Relaxed structures: In0.75Al0.25As/AlAs0.125Sb0.875 on In0.875Ga0.125As(001)

Each layer is strained to the substrate's lattice, and an alloy is one quasirandom cell.

Bulk In0.75Al0.25As, strained in its (001) plane (4 Al, 16 As and 12 In atoms), relaxed in r2SCAN+rVV10:
32
Lattice="8.5305 0 0 0 8.5305 0 0 0 11.8284" pbc="T T T"
In 4.281 0.021 0.712
In 8.514 0.023 0.703
Al 4.283 4.247 0.718
In 8.515 4.245 0.707
As 2.243 4.253 2.127
As 2.141 0.007 2.215
As 6.39 -0.001 2.244
As 6.289 4.265 2.154
In 2.194 2.152 3.718
In 6.338 2.154 3.725
In 2.195 6.375 3.724
In 6.342 6.375 3.73
As 0.001 2.142 5.148
As 8.525 6.389 5.177
As 4.265 2.132 5.355
As 4.28 6.397 5.382
Al 4.281 0.016 6.692
In 8.508 0.017 6.684
Al 4.282 4.248 6.684
In 8.508 4.249 6.679
As 2.231 4.264 8.041
As 2.239 0.001 8.071
As 6.294 4.165 8.13
As 6.283 0.1 8.159
In 2.183 2.149 9.587
Al 6.344 2.151 9.583
In 2.189 6.381 9.583
In 6.345 6.383 9.58
As 8.43 2.135 10.943
As 0.002 6.399 11.032
As 4.367 2.235 11.088
As 4.268 6.297 11.179

Bulk AlAs0.125Sb0.875, strained in its (001) plane (AlAs0.125Sb0.875), relaxed in r2SCAN+rVV10:
{"group": "C2", "cell": {"a": 12.064, "b": 12.064, "c": 12.338, "beta": 90.0}, "sites": [["Al", "2a", 0, 0.2388, 0], ["Al", "2a", 0, 0.7503, 0], ["Al", "2b", 0, 0.2499, 0.5], ["Al", "2b", 0, 0.7518, 0.5], ["Al", "4c", 0.0005, 0.4989, 0.2479], ["Al", "4c", 0.0059, 0.0062, 0.242], ["Al", "4c", 0.2425, 0.2445, 0.2404], ["Al", "4c", 0.2431, 0.0058, 0.0073], ["Al", "4c", 0.2491, 0.999, 0.5019], ["Al", "4c", 0.2498, 0.2503, 0.7501], ["As", "4c", 0.1222, 0.1254, 0.1222], ["Sb", "4c", 0.1227, 0.1245, 0.6275], ["Sb", "4c", 0.1244, 0.8774, 0.3725], ["Sb", "4c", 0.1251, 0.3731, 0.8779], ["Sb", "4c", 0.1254, 0.3726, 0.3725], ["Sb", "4c", 0.1255, 0.877, 0.8768], ["Sb", "4c", 0.1274, 0.6254, 0.6275], ["Sb", "4c", 0.1274, 0.6244, 0.1225]]}

A superlattice of the two layers (29 Al, 28 As, 19 In and 20 Sb atoms), relaxed in r2SCAN:
96
Lattice="8.5305 0 0 0 8.5305 0 0 0 36.2443" pbc="T T T"
In 4.259 0.076 0.615
Al 4.234 4.166 0.608
In 0.034 4.258 0.725
In 0.004 0.005 0.779
As 2.28 4.248 2.134
As 6.258 4.241 2.061
As 2.188 0 2.229
As 6.342 0.011 2.205
In 2.206 2.147 3.723
In 6.326 2.162 3.695
In 2.23 6.371 3.729
In 6.306 6.36 3.666
As 8.523 2.144 5.123
As 8.508 6.382 5.118
As 4.274 2.135 5.356
As 4.299 6.39 5.387
Al 4.286 0.016 6.686
In 8.5 0.007 6.652
Al 4.285 4.245 6.684
In 8.502 4.256 6.655
As 2.228 4.266 8.028
As 6.284 0.098 8.148
As 6.295 4.165 8.122
As 2.235 8.527 8.055
In 2.189 2.15 9.577
Al 6.342 2.15 9.57
In 2.197 6.378 9.581
In 6.34 6.382 9.571
As 8.425 2.139 10.917
As 8.529 6.394 11.012
As 4.376 2.236 11.095
As 4.275 6.295 11.193
In 8.507 0.027 12.493
In 8.495 4.241 12.515
In 4.288 0.022 12.56
Al 4.299 4.245 12.572
As 2.218 4.245 13.927
As 2.111 0.016 14.018
As 6.311 4.264 14.033
As 6.419 8.529 14.077
In 2.144 2.156 15.526
In 2.132 6.372 15.501
In 6.39 2.128 15.593
In 6.402 6.399 15.602
As 0.032 2.13 17.103
As 4.237 2.115 17.119
As 0.04 6.4 17.134
As 4.228 6.417 17.105
Al 0.019 4.244 18.408
Al 4.249 4.269 18.371
Al 0.109 0.024 18.463
Al 4.163 8.529 18.451
As 2.151 0.028 19.922
Sb 6.388 0.02 19.91
Sb 6.379 4.24 19.926
Sb 2.153 4.249 19.957
Al 2.141 6.515 21.347
Al 2.229 2.029 21.44
Al 6.397 6.402 21.432
Al 6.287 2.121 21.521
Sb 0.013 2.115 22.941
As 4.24 2.11 22.945
Sb 0.025 6.415 22.946
Sb 4.246 6.413 22.953
Al 4.264 0.103 24.421
Al 4.249 4.156 24.4
Al 8.529 0.004 24.516
Al 0.015 4.261 24.491
Sb 2.156 0.015 26.026
Sb 6.372 0.017 26.028
Sb 2.155 4.249 26.031
Sb 6.377 4.25 26.03
Al 2.133 2.129 27.601
Al 6.401 2.116 27.622
Al 2.147 6.402 27.58
Al 6.384 6.417 27.601
Sb 0.017 2.101 29.176
Sb 4.252 2.11 29.168
Sb 0.016 6.434 29.179
Sb 4.251 6.429 29.17
Al 0.004 4.253 30.695
Al 4.264 4.269 30.677
Al 0.107 0.022 30.828
Al 4.167 0.007 30.78
Sb 6.387 4.241 32.243
Sb 2.145 4.254 32.241
As 2.17 0.037 32.27
Sb 6.371 0.03 32.274
Al 2.153 6.502 33.668
Al 2.246 2.059 33.77
Al 6.386 6.389 33.771
Al 6.268 2.148 33.875
Sb 0.02 2.108 35.231
Sb 0.032 6.423 35.238
As 4.228 2.214 35.291
Sb 4.236 6.315 35.284
